Relaxed point defects in Zn2SnO4 (Imma)

Each is one defect in a periodic cell, named by the atoms that it adds and removes. Nearby atoms may have rearranged, and its site needn't be the most stable one. Unless it was free, the lattice is the bulk crystal's, which may come from another functional.

One interstitial S atom (O48SSn12Zn24, charge +1, atomic moments summing to 0.8 μB), loosely relaxed in r2SCAN:
85
Lattice="5.9956 0 -8.6742 5.9956 0 8.6742 2.9978 -9.3523 4.3371" pbc="T T T"
Zn 7.505 -4.665 -6.48
Zn 5.979 -1.535 -5.513
O 7.723 -1.647 -4.593
Sn 8.985 -9.351 -4.308
Sn 8.975 -6.234 -4.321
O 7.606 -4.662 -4.326
O 4.371 -1.552 -4.266
Sn 8.944 -0.007 -4.327
Zn 6.009 -4.624 -3.108
O 6.577 -0.396 -3.012
O 8.979 -9.232 -2.276
O 8.99 -6.336 -2.281
O 9.052 -3.058 -2.321
O 2.967 -0.101 -2.255
O 9.032 -0.113 -2.282
Zn 7.462 -7.776 -2.204
O 5.969 -6.286 -2.053
O 5.966 -2.963 -1.973
Zn 4.325 -1.733 -2.014
Zn 7.675 -1.728 -2.007
Zn 9.016 -4.68 -1.219
O 7.365 -7.717 -0.11
O 10.612 -7.699 -0.065
Sn 5.994 -9.337 0.018
Sn 5.954 -6.204 -0.016
O 4.581 -4.66 0.024
O 7.396 -4.666 0.015
O 10.584 -4.676 0.036
Sn 11.973 -3.103 0.02
O 1.391 -1.554 0.015
O 7.375 -1.525 0.01
O 10.573 -1.549 -0.004
Sn 5.983 -3.123 0.063
O 4.578 -1.567 0.075
Sn 5.966 -0.014 0.248
Zn 8.992 -7.115 0.804
Zn 2.935 -1.569 1.308
Zn 9.02 -1.528 1.254
O 6.024 -6.133 2.03
O 11.986 -6.119 2.065
O 6.01 -3.205 2.083
O 11.995 -3.199 2.056
S 8.576 -8.967 2.202
Zn 4.508 -4.727 2.185
Zn 7.477 -4.616 2.213
Zn 10.538 -4.595 2.233
O 2.994 -6.15 2.317
O 9.016 -5.956 2.323
O 3.063 -3.288 2.258
O 8.988 -3.16 2.325
Zn 11.991 -7.786 3.125
Zn 5.951 -7.746 3.168
Zn 5.996 -1.581 3.216
O 4.425 -4.709 4.333
Sn 3.066 -3.14 4.296
O 4.381 -7.786 4.372
O 7.574 -7.757 4.408
O 10.37 -7.802 4.374
O 13.576 -7.794 4.359
Sn 8.996 -6.213 4.364
O 7.593 -4.664 4.351
O 10.388 -4.644 4.378
Sn 8.975 -3.104 4.356
O 4.415 -1.551 4.387
O 7.594 -1.541 4.402
Zn 6.002 -4.665 5.576
O 8.995 -6.335 6.404
O 8.914 -3.055 6.408
Zn 4.525 -7.768 6.486
Zn 10.506 -7.741 6.542
Zn 7.441 -1.559 6.519
Zn 4.543 -1.534 6.484
O 6.019 -9.209 6.64
O 9.001 -9.226 6.551
Zn 7.48 -7.74 6.585
O 11.966 -9.227 6.655
O 6.017 -6.294 6.657
O 5.984 -3.009 6.658
O 6.014 -0.089 6.664
Zn 8.963 -4.7 7.498
O 7.379 -7.799 8.707
O 10.597 -7.786 8.692
Sn 6.041 -6.203 8.697
O 7.397 -4.646 8.721
Zn 8.984 -7.798 9.906

One interstitial S atom (O48SSn12Zn24, charge +3, atomic moments summing to 0.8 μB), loosely relaxed in r2SCAN:
85
Lattice="5.9956 0 -8.6742 5.9956 0 8.6742 2.9978 -9.3523 4.3371" pbc="T T T"
Sn 6.007 -0.015 -8.627
Zn 6.035 -1.588 -5.504
Sn 9.005 -6.219 -4.288
O 7.609 -4.672 -4.286
Sn 9.011 -3.118 -4.293
O 4.388 -1.569 -4.318
Sn 9.006 -0.016 -4.271
O 7.594 -1.553 -4.246
Zn 5.998 -4.571 -3.121
Zn 6.948 -7.797 -2.524
O 9.039 -3.034 -2.253
O 3.095 -0.108 -2.321
O 9.056 -9.251 -2.245
O 9.055 -6.331 -2.243
O 8.976 -0.12 -2.227
O 5.838 -6.221 -2.07
Zn 4.4 -1.645 -2.115
Zn 7.608 -1.627 -2.092
O 5.991 -2.894 -2.029
Zn 9.033 -4.643 -1.162
Zn 9.027 -7.791 -0.895
O 7.204 -7.796 -0.381
O 10.679 -7.793 0.006
Sn 5.944 -6.195 -0.029
O 7.386 -4.667 0.021
Sn 5.989 -3.098 0.016
Sn 12.009 -3.116 0.042
O 1.425 -1.551 0.022
O 4.616 -1.497 -0.023
O 7.378 -1.534 -0.008
Sn 12.005 -6.218 0.065
O 10.594 -4.681 0.091
O 4.588 -4.628 0.06
O 10.606 -1.562 0.051
Sn 6.017 -0.007 0.235
Zn 8.993 -1.669 1.213
Zn 3.004 -1.592 1.251
S 8.565 -7.793 1.831
O 6.094 -6.128 2.018
O 11.974 -6.112 2.109
O 5.967 -3.184 2.053
O 12.035 -3.199 2.082
Zn 1.53 -4.673 2.215
Zn 4.49 -4.673 2.206
Zn 7.4 -4.592 2.225
Zn 10.605 -4.606 2.244
O 8.988 -3.342 2.309
O 3.015 -3.214 2.349
O 8.833 -0.017 2.266
O 9.146 -9.101 2.424
O 9.147 -6.487 2.425
O 3.022 -6.117 2.355
Zn 6.051 -7.794 3.091
Zn 11.921 -7.791 3.122
Zn 5.963 -1.612 3.231
O 4.419 -7.793 4.287
O 13.6 -7.793 4.337
O 7.616 -4.74 4.315
O 10.378 -4.702 4.33
Sn 8.941 -0.042 4.308
O 4.422 -4.683 4.361
Sn 8.988 -3.14 4.355
O 4.4 -1.565 4.432
O 7.584 -1.61 4.395
O 7.62 -7.793 4.461
O 10.4 -7.794 4.523
Sn 9.017 -6.228 4.573
Zn 6.005 -4.643 5.587
Zn 4.957 -7.794 6.146
O 8.965 -3.055 6.391
Zn 7.489 -1.564 6.54
O 8.966 -9.271 6.564
O 8.966 -6.316 6.565
Zn 4.53 -1.559 6.554
O 6.083 -9.296 6.684
Zn 7.569 -7.794 6.717
Zn 10.365 -7.794 6.705
O 6.083 -6.291 6.683
O 6.013 -3.022 6.685
O 6.022 -0.117 6.691
Zn 8.964 -4.624 7.573
O 10.576 -7.794 8.748
O 7.391 -7.794 8.775
O 7.397 -4.669 8.768
Zn 8.981 -7.793 9.995

One interstitial N atom (NO48Sn12Zn24, charge -3), loosely relaxed in r2SCAN:
85
Lattice="5.9956 0 -8.6742 5.9956 0 8.6742 2.9978 -9.3523 4.3371" pbc="T T T"
Zn 6.026 -1.538 -5.543
Sn 8.952 -6.255 -4.38
O 7.601 -4.665 -4.41
O 7.671 -1.633 -4.409
O 4.429 -1.542 -4.352
Sn 8.955 -0.005 -4.324
Zn 5.97 -4.769 -3.161
O 8.814 -6.352 -2.375
O 9.114 -3.104 -2.353
O 9.037 -9.251 -2.319
O 2.982 -0.179 -2.325
O 9.134 -0.166 -2.312
Zn 7.498 -7.837 -2.163
Zn 7.639 -1.792 -2.172
Zn 4.564 -1.55 -2.203
O 6.26 -0.479 -2.222
O 6.029 -3.156 -2.061
O 6.012 -6.372 -2.031
Zn 9.172 -4.793 -1.223
Sn 6.111 -0.026 -0.17
Sn 5.989 -9.344 0.014
O 7.409 -7.819 0.002
Sn 6.032 -6.257 -0.004
O 4.607 -4.707 -0.004
O 7.436 -4.693 -0.044
Sn 6.013 -3.156 -0.042
O 1.436 -1.563 -0.014
O 4.641 -1.615 -0.037
O 7.463 -1.629 -0.01
O 10.644 -1.551 -0.038
Sn 11.841 -6.24 0.133
O 10.535 -7.872 0.186
O 10.555 -4.523 0.209
Zn 3.065 -1.536 1.188
Zn 9.048 -1.521 1.191
Zn 8.861 -7.845 1.5
O 6.014 -6.092 2.007
O 6.038 -3.209 1.992
O 12.104 -3.185 2.044
O 12.074 -6.134 2.117
Zn 1.574 -4.671 2.101
Zn 7.611 -4.587 2.074
O 9.112 -5.892 2.215
Zn 4.572 -4.707 2.157
O 3.082 -3.235 2.23
O 3.01 -6.156 2.257
Zn 10.584 -4.584 2.304
O 9.078 -3.09 2.302
Zn 6.043 -1.539 3.041
Zn 11.993 -7.854 3.103
N 7.991 -7.977 3.329
Zn 6.103 -7.676 3.342
O 7.6 -4.474 4.213
O 4.352 -7.806 4.321
O 13.598 -7.844 4.302
Sn 8.723 -6.294 4.266
O 4.397 -4.726 4.276
Sn 3.067 -3.151 4.269
Sn 9.038 -3.093 4.334
O 4.429 -1.556 4.279
O 7.595 -1.535 4.305
O 10.522 -7.834 4.36
O 10.363 -4.694 4.36
O 6.783 -6.695 5.127
Zn 6.057 -4.88 5.516
O 8.979 -9.245 6.269
O 9.095 -6.331 6.349
Zn 10.525 -7.774 6.402
O 9.046 -3.023 6.382
Zn 4.606 -1.604 6.415
Zn 4.508 -7.767 6.465
Zn 7.548 -7.803 6.522
Zn 7.545 -1.591 6.486
O 5.975 -9.234 6.642
O 12.014 -9.244 6.639
O 6.058 -3.05 6.62
O 6.034 -0.112 6.591
O 5.276 -6.037 6.954
Zn 9.016 -4.708 7.422
O 7.344 -7.754 8.602
O 10.582 -7.795 8.639
Sn 6.022 -0.011 8.637
O 7.38 -4.726 8.662
Sn 6.03 -3.129 8.661
Zn 8.989 -7.804 9.842

One interstitial N atom (NO48Sn12Zn24, charge -1), loosely relaxed in r2SCAN:
85
Lattice="5.9956 0 -8.6742 5.9956 0 8.6742 2.9978 -9.3523 4.3371" pbc="T T T"
Zn 6.041 -1.533 -5.589
O 7.619 -4.682 -4.374
O 4.424 -1.562 -4.372
O 7.603 -1.603 -4.321
Sn 8.962 -0.016 -4.322
Zn 6.024 -4.68 -3.153
O 2.975 -0.159 -2.381
O 9.09 -9.237 -2.339
O 9.021 -6.356 -2.349
O 9.022 -3.046 -2.309
O 9.025 -0.141 -2.294
Zn 4.514 -1.558 -2.202
Zn 7.515 -1.588 -2.174
Zn 7.62 -7.806 -2.143
O 6.071 -6.344 -2.084
O 6.007 -3.029 -2.067
O 6.029 -0.146 -2.09
Zn 9.069 -4.723 -1.239
Sn 6.01 -6.231 -0.06
O 7.403 -7.805 -0.019
O 4.606 -4.681 -0.038
O 7.417 -4.679 -0.039
Sn 6.011 -3.131 -0.031
O 1.424 -1.566 -0.042
O 4.598 -1.608 -0.028
O 7.396 -1.559 -0.027
O 10.617 -1.563 -0.035
Sn 5.974 -0.005 -0.028
O 10.596 -7.827 0.054
Sn 11.924 -6.232 0.089
O 10.566 -4.604 0.096
Zn 8.991 -7.794 1.235
Zn 3.007 -1.573 1.206
Zn 9.013 -1.561 1.175
O 5.993 -6.108 1.962
O 6.021 -3.235 2.007
O 12.043 -3.195 2.021
O 12.025 -6.12 2.096
Zn 1.532 -4.662 2.148
Zn 4.519 -4.683 2.138
Zn 7.537 -4.687 2.118
O 9.069 -6.07 2.212
Zn 10.525 -4.609 2.184
O 3.012 -6.134 2.262
O 3.034 -3.232 2.286
O 9.001 -3.187 2.28
Zn 5.977 -7.813 2.953
Zn 12.022 -7.825 3.107
Zn 5.994 -1.591 3.099
N 7.626 -7.788 4.025
O 4.374 -7.818 4.217
O 10.452 -7.819 4.314
O 13.605 -7.812 4.324
Sn 3.005 -6.251 4.302
Sn 9.011 -6.248 4.276
O 4.421 -4.697 4.292
O 7.632 -4.651 4.289
O 10.417 -4.672 4.305
Sn 3.03 -3.139 4.328
Sn 9.013 -3.115 4.314
O 4.409 -1.57 4.339
O 7.6 -1.569 4.296
Sn 9 -0.018 4.275
O 6.841 -7.271 5.15
Zn 6.053 -4.757 5.514
Zn 4.754 -7.772 6.293
O 9.128 -6.32 6.343
O 9.069 -9.271 6.373
Zn 10.613 -7.79 6.383
O 9.014 -3.023 6.35
Zn 4.525 -1.592 6.476
Zn 7.496 -1.583 6.462
O 12.065 -9.247 6.586
O 6.026 -3.03 6.606
O 6.001 -0.122 6.594
O 6.02 -9.325 6.684
Zn 7.736 -7.823 6.753
O 5.737 -6.13 6.825
Zn 8.988 -4.68 7.433
O 10.61 -7.8 8.614
Sn 6.022 -3.126 8.645
Sn 6.007 -0.011 8.639
O 7.389 -7.785 8.702
O 7.405 -4.689 8.692
Zn 9.039 -7.802 9.885

One interstitial N atom (NO48Sn12Zn24, charge +1, atomic moments summing to 1.6 μB), loosely relaxed in r2SCAN:
85
Lattice="5.9956 0 -8.6742 5.9956 0 8.6742 2.9978 -9.3523 4.3371" pbc="T T T"
N 5.987 -0.514 -6.668
Zn 5.995 -2.033 -5.305
O 7.592 -4.681 -4.349
O 4.394 -1.58 -4.293
O 7.595 -1.6 -4.288
Zn 5.977 -4.631 -3.123
O 8.991 -6.319 -2.326
O 9.002 -3.03 -2.298
O 2.99 -0.095 -2.307
O 9.003 -0.117 -2.313
Zn 7.358 -7.579 -2.217
Zn 4.478 -1.553 -2.145
Zn 7.509 -1.556 -2.143
O 5.92 -6.257 -2.019
O 5.994 -2.99 -2.032
O 5.994 -0.093 -2.047
O 8.988 -8.844 -1.606
Zn 8.988 -4.664 -1.201
O 1.403 -1.57 -0.069
O 10.594 -1.57 -0.074
Sn 6.024 -9.324 -0.007
Sn 11.963 -9.349 -0.013
O 7.356 -7.725 0.028
O 10.629 -7.746 0.024
Sn 5.953 -6.206 0.037
O 7.383 -4.667 0.013
O 10.605 -4.693 -0.013
O 4.578 -4.644 0.028
Sn 5.996 -3.096 0.008
O 4.593 -1.542 -0.003
O 7.401 -1.54 -0.004
Zn 8.989 -7.783 1.207
Zn 2.986 -1.546 1.211
Zn 9.013 -1.531 1.21
O 11.988 -3.351 2.003
O 5.999 -3.207 2.045
O 12.025 -6.16 2.055
O 5.967 -6.113 2.071
Zn 10.47 -4.728 2.137
Zn 7.495 -4.661 2.159
Zn 4.497 -4.643 2.172
O 3.004 -6.158 2.289
O 8.986 -6.126 2.299
O 2.981 -3.21 2.304
O 9.013 -3.199 2.28
Zn 6.014 -7.791 3.107
Zn 11.973 -7.82 3.101
Zn 5.999 -1.544 3.113
Sn 8.993 -9.338 4.326
O 10.403 -7.787 4.349
Sn 2.993 -6.237 4.311
Sn 9 -6.226 4.337
O 4.401 -4.696 4.319
O 7.598 -4.672 4.302
O 10.397 -4.656 4.311
Sn 3.019 -3.132 4.345
Sn 8.975 -3.119 4.319
O 4.381 -1.55 4.317
O 7.615 -1.531 4.313
O 4.37 -7.843 4.387
O 7.589 -7.782 4.35
O 13.612 -7.847 4.386
Zn 6.02 -4.649 5.518
O 8.991 -9.242 6.368
O 8.995 -6.329 6.368
O 8.99 -3.022 6.359
Zn 7.515 -7.798 6.509
Zn 10.467 -7.792 6.514
Zn 4.625 -7.59 6.455
Zn 4.491 -1.586 6.453
Zn 7.51 -1.582 6.451
O 5.998 -0.108 6.517
O 5.918 -9.215 6.621
O 12.061 -9.199 6.623
O 6.068 -6.273 6.64
O 6 -3.008 6.6
Zn 9 -4.67 7.443
Sn 5.998 -0.028 8.503
O 7.4 -7.809 8.629
O 10.591 -7.787 8.635
Sn 5.997 -3.136 8.638
Sn 6.039 -6.232 8.696
O 7.413 -4.67 8.677
Zn 8.997 -7.779 9.82
Zn 7.527 -4.708 10.817

One interstitial N atom (NO48Sn12Zn24, charge +3), loosely relaxed in r2SCAN:
85
Lattice="5.9956 0 -8.6742 5.9956 0 8.6742 2.9978 -9.3523 4.3371" pbc="T T T"
Zn 5.944 -1.536 -5.538
O 7.589 -4.654 -4.327
O 7.608 -1.53 -4.283
Sn 3.014 -0.008 -4.304
O 4.407 -1.572 -4.246
Zn 5.966 -4.708 -3.121
O 8.994 -9.248 -2.303
O 8.998 -6.324 -2.291
O 9.066 -3.016 -2.307
O 3.062 -0.131 -2.266
Zn 7.496 -7.792 -2.154
Zn 7.483 -1.946 -2.146
Zn 4.339 -1.708 -2.089
O 6.333 -0.164 -2.14
O 5.979 -6.336 -2.025
O 5.893 -3.049 -2
Zn 9.006 -4.69 -1.203
O 10.587 -7.782 -0.153
O 10.548 -1.561 -0.054
O 7.388 -7.76 -0.028
Sn 5.96 -6.222 0.015
O 4.56 -4.674 0.041
O 7.384 -4.662 0.009
O 10.581 -4.692 0.017
Sn 11.979 -3.119 0.01
O 1.374 -1.555 -0.049
O 4.61 -1.526 -0.042
O 7.361 -1.543 -0.018
Sn 11.958 -0.006 -0.001
Sn 5.959 -3.145 0.056
Sn 5.984 -0.042 0.263
Zn 8.992 -7.235 0.866
Zn 2.945 -1.589 1.152
Zn 9.011 -1.536 1.246
O 5.994 -6.125 2.05
O 11.946 -6.062 2.038
O 11.991 -3.177 2.044
O 11.437 -9.135 2.109
N 10.241 -8.623 2.119
O 5.961 -3.188 2.078
Zn 4.476 -4.709 2.178
Zn 1.494 -4.642 2.162
Zn 7.449 -4.626 2.215
Zn 10.482 -4.581 2.184
O 2.953 -6.127 2.311
O 8.97 -6.011 2.3
O 2.999 -3.193 2.286
O 8.97 -3.171 2.328
Zn 5.996 -7.797 3.106
Zn 6.017 -1.591 3.232
Zn 12.025 -7.375 3.397
Sn 2.973 -0.015 4.128
O 7.651 -7.866 4.294
O 4.377 -7.801 4.308
Sn 3.012 -6.218 4.347
Sn 8.966 -6.235 4.333
O 4.401 -4.66 4.324
O 7.578 -4.692 4.335
O 10.383 -4.698 4.337
Sn 3.008 -3.129 4.302
O 10.361 -7.824 4.407
O 13.588 -7.766 4.396
Sn 8.976 -3.134 4.36
O 7.596 -1.559 4.415
O 4.348 -1.505 4.425
Zn 6.001 -4.696 5.551
Zn 4.511 -7.759 6.403
O 8.983 -6.359 6.379
O 8.925 -3.084 6.396
O 6.018 -9.239 6.488
Zn 7.495 -7.729 6.521
Zn 4.614 -1.688 6.469
Zn 7.48 -1.556 6.515
O 8.967 -9.237 6.569
Zn 10.486 -7.762 6.6
O 6.02 -6.345 6.632
O 6.026 -3.066 6.647
O 5.886 -0.117 6.631
O 11.975 -9.239 6.671
Zn 8.958 -4.717 7.483
O 7.322 -7.853 8.736
O 10.599 -7.804 8.718
Sn 6.01 -6.224 8.675
O 7.383 -4.682 8.709
Zn 8.986 -7.795 9.915

One interstitial N atom (NO48Sn12Zn24, charge -2, atomic moments summing to 0.9 μB), loosely relaxed in r2SCAN:
85
Lattice="5.9956 0 -8.6742 5.9956 0 8.6742 2.9978 -9.3523 4.3371" pbc="T T T"
Zn 6.027 -1.56 -5.541
O 7.629 -4.683 -4.363
O 7.658 -1.628 -4.378
O 4.419 -1.533 -4.349
Sn 8.983 -0.02 -4.317
Zn 5.973 -4.732 -3.162
O 9.01 -9.264 -2.297
O 8.962 -6.353 -2.311
O 9.077 -3.072 -2.325
O 9.091 -0.153 -2.289
O 2.953 -0.149 -2.339
Zn 7.508 -7.814 -2.161
Zn 7.595 -1.716 -2.184
Zn 4.531 -1.529 -2.19
O 6.199 -0.37 -2.193
Zn 10.486 -7.791 -2.14
O 6.02 -3.102 -2.067
O 6.028 -6.353 -2.047
Zn 9.064 -4.723 -1.2
Sn 6.094 -0.035 -0.096
O 7.399 -7.804 -0.002
Sn 6.012 -6.238 -0.018
O 4.594 -4.692 -0.025
O 7.417 -4.676 -0.033
Sn 5.997 -3.147 -0.043
O 1.433 -1.578 -0.009
O 4.631 -1.598 -0.036
O 7.447 -1.612 -0.013
O 10.641 -1.575 -0.033
Sn 0.027 -0.024 -0.011
O 10.561 -7.853 0.127
Sn 11.917 -6.254 0.142
O 10.587 -4.616 0.089
Zn 3.055 -1.547 1.2
Zn 9.045 -1.521 1.193
Zn 8.882 -7.825 1.434
O 6.002 -6.088 1.989
O 6.02 -3.201 1.994
O 12.066 -3.205 2.033
O 12.058 -6.13 2.133
Zn 1.562 -4.67 2.147
Zn 4.546 -4.701 2.146
Zn 7.566 -4.596 2.104
O 9.098 -5.928 2.186
Zn 10.555 -4.588 2.243
O 3.019 -6.157 2.287
O 3.068 -3.235 2.264
O 9.063 -3.114 2.286
Zn 12.008 -7.84 3.136
Zn 6.03 -1.527 3.052
Zn 6.039 -7.744 3.184
N 7.966 -7.99 3.344
Sn 8.824 -6.27 4.238
O 7.619 -4.498 4.228
O 4.362 -7.83 4.333
O 13.605 -7.828 4.348
Sn 3.002 -6.265 4.326
O 4.421 -4.722 4.302
O 10.377 -4.689 4.335
Sn 3.072 -3.148 4.303
Sn 9.039 -3.09 4.327
O 4.438 -1.566 4.311
O 7.597 -1.536 4.3
O 10.479 -7.792 4.362
O 6.842 -6.824 4.866
Zn 6.087 -4.891 5.479
O 8.952 -9.215 6.297
O 9.033 -6.317 6.331
Zn 10.493 -7.754 6.433
O 9.038 -3.006 6.373
Zn 7.462 -7.732 6.518
Zn 4.58 -1.602 6.456
Zn 7.515 -1.592 6.473
O 11.993 -9.229 6.621
O 6.052 -3.076 6.608
O 6.019 -0.124 6.618
O 5.984 -9.252 6.651
O 5.749 -6.262 6.873
Zn 8.988 -4.689 7.422
O 10.578 -7.781 8.632
Sn 6.038 -3.152 8.646
Sn 11.976 -9.338 8.663
O 7.38 -7.797 8.667
O 7.412 -4.714 8.707
Zn 9 -7.813 9.876

One interstitial N atom (NO48Sn12Zn24, atomic moments summing to 0.8 μB), loosely relaxed in r2SCAN:
85
Lattice="5.9956 0 -8.6742 5.9956 0 8.6742 2.9978 -9.3523 4.3371" pbc="T T T"
N 5.993 -0.481 -6.714
Zn 5.997 -1.933 -5.413
O 7.589 -4.668 -4.363
O 4.395 -1.587 -4.293
O 7.593 -1.596 -4.295
Zn 5.988 -4.643 -3.127
O 8.99 -6.226 -2.344
O 8.994 -3.009 -2.306
O 2.992 -0.098 -2.304
O 9.001 -0.115 -2.314
Zn 7.409 -7.597 -2.203
Zn 4.482 -1.557 -2.157
Zn 7.503 -1.554 -2.159
O 5.938 -6.275 -2.015
O 5.995 -3 -2.033
O 5.995 -0.097 -2.046
O 8.974 -8.752 -1.606
Zn 8.99 -4.632 -1.201
O 1.428 -1.624 -0.093
O 10.573 -1.622 -0.094
Sn 11.953 -9.35 -0.017
Sn 6.035 -9.331 -0.008
Sn 5.949 -6.208 0.038
O 7.381 -4.663 0.019
O 10.603 -4.708 -0.017
O 4.579 -4.642 0.021
Sn 6.001 -3.094 0.005
O 4.598 -1.544 -0.01
O 7.407 -1.543 -0.006
O 7.335 -7.716 0.072
O 10.643 -7.742 0.055
Zn 8.991 -7.794 1.192
Zn 2.97 -1.546 1.198
Zn 9.04 -1.54 1.207
O 11.986 -3.392 1.993
O 6.002 -3.201 2.042
O 12.03 -6.175 2.055
O 5.965 -6.102 2.074
Zn 10.477 -4.741 2.139
Zn 7.496 -4.666 2.163
Zn 4.495 -4.636 2.169
O 3.006 -6.143 2.28
O 8.986 -6.133 2.3
O 2.987 -3.204 2.296
O 9.007 -3.209 2.285
Zn 6.001 -7.787 3.11
Zn 11.993 -7.824 3.113
Zn 6.001 -1.541 3.118
Sn 8.997 -9.344 4.325
O 7.593 -7.788 4.345
O 10.401 -7.791 4.349
Sn 2.996 -6.233 4.306
Sn 8.999 -6.232 4.338
O 4.401 -4.674 4.301
O 7.595 -4.677 4.311
O 10.394 -4.67 4.319
Sn 3.01 -3.118 4.339
Sn 8.982 -3.119 4.322
O 4.386 -1.543 4.319
O 7.613 -1.535 4.322
O 4.388 -7.803 4.374
O 13.601 -7.808 4.378
Zn 5.999 -4.669 5.526
O 8.993 -9.243 6.366
O 8.996 -6.339 6.37
O 8.995 -3.029 6.358
Zn 7.502 -7.806 6.505
Zn 10.478 -7.799 6.518
Zn 4.563 -7.612 6.477
Zn 4.496 -1.576 6.467
Zn 7.505 -1.58 6.469
O 5.94 -9.223 6.618
O 12.039 -9.21 6.627
O 6.047 -6.302 6.637
O 5.998 -3.024 6.592
O 5.998 -0.106 6.588
Zn 8.997 -4.675 7.438
O 7.409 -7.819 8.636
Sn 5.997 -3.149 8.634
Sn 6.001 -0.036 8.592
O 10.58 -7.793 8.652
Sn 6.042 -6.24 8.694
O 7.417 -4.69 8.663
Zn 8.988 -7.798 9.861
Zn 7.521 -4.707 10.82

One interstitial N atom (NO48Sn12Zn24, charge +2, atomic moments summing to 0.8 μB), loosely relaxed in r2SCAN:
85
Lattice="5.9956 0 -8.6742 5.9956 0 8.6742 2.9978 -9.3523 4.3371" pbc="T T T"
Zn 7.485 -4.649 -6.517
Zn 5.959 -1.533 -5.543
Sn 8.977 -6.212 -4.34
O 7.578 -4.647 -4.337
O 4.413 -1.568 -4.257
O 7.575 -1.543 -4.285
Sn 3.02 -0.012 -4.301
Zn 5.975 -4.707 -3.107
O 8.983 -9.244 -2.314
O 8.982 -6.319 -2.311
O 9.082 -3.018 -2.304
O 3.055 -0.126 -2.261
Zn 7.495 -7.791 -2.156
Zn 4.413 -1.681 -2.108
O 5.99 -6.338 -2.011
O 5.943 -3.067 -1.977
Zn 7.541 -1.906 -2.045
O 6.179 -0.299 -1.921
Zn 9.006 -4.697 -1.2
O 10.608 -7.689 -0.243
O 10.551 -1.557 -0.065
O 7.395 -7.763 -0.014
Sn 5.976 -6.224 0.026
O 7.396 -4.671 0.027
O 10.596 -4.668 0.002
Sn 11.987 -3.104 0.005
O 4.61 -1.552 -0.009
O 1.378 -1.538 -0.038
O 4.57 -4.684 0.052
Sn 5.963 -3.151 0.076
O 7.391 -1.597 0.06
Sn 6.009 -0.05 0.214
Zn 9.028 -7.281 0.885
Zn 2.96 -1.572 1.176
Zn 9.023 -1.543 1.26
O 11.305 -9.133 2.019
N 9.982 -8.7 1.961
O 11.958 -6.08 2.014
O 11.991 -3.178 2.037
O 5.999 -6.131 2.063
O 5.96 -3.206 2.105
Zn 4.481 -4.707 2.192
Zn 7.466 -4.629 2.216
Zn 10.495 -4.598 2.184
O 2.959 -6.123 2.3
O 8.981 -6.003 2.31
O 2.992 -3.198 2.287
O 8.991 -3.177 2.335
Zn 6.01 -7.798 3.126
Zn 6.001 -1.576 3.226
Zn 11.966 -7.509 3.299
Sn 14.945 -9.349 4.329
O 7.643 -7.853 4.323
O 4.364 -7.79 4.303
Sn 8.975 -6.239 4.344
O 7.593 -4.679 4.336
O 10.392 -4.695 4.348
O 4.38 -4.647 4.325
Sn 2.979 -3.103 4.306
O 10.366 -7.814 4.427
O 13.563 -7.769 4.359
Sn 8.993 -3.128 4.363
O 7.596 -1.56 4.411
O 4.326 -1.482 4.425
Zn 6.002 -4.674 5.527
Zn 4.535 -7.742 6.38
O 8.989 -6.353 6.391
O 8.968 -3.058 6.399
Zn 4.634 -1.68 6.443
O 6.008 -9.246 6.542
O 8.98 -9.245 6.536
Zn 7.498 -7.761 6.527
Zn 7.514 -1.549 6.532
Zn 10.493 -7.764 6.581
O 6.056 -6.313 6.592
O 6.052 -3.047 6.639
O 5.894 -0.108 6.623
O 11.989 -9.241 6.677
Zn 8.99 -4.703 7.469
Sn 5.907 -9.329 8.543
Sn 6.031 -6.198 8.636
O 7.333 -7.838 8.729
O 10.608 -7.806 8.717
O 7.405 -4.657 8.697
Zn 8.985 -7.787 9.898
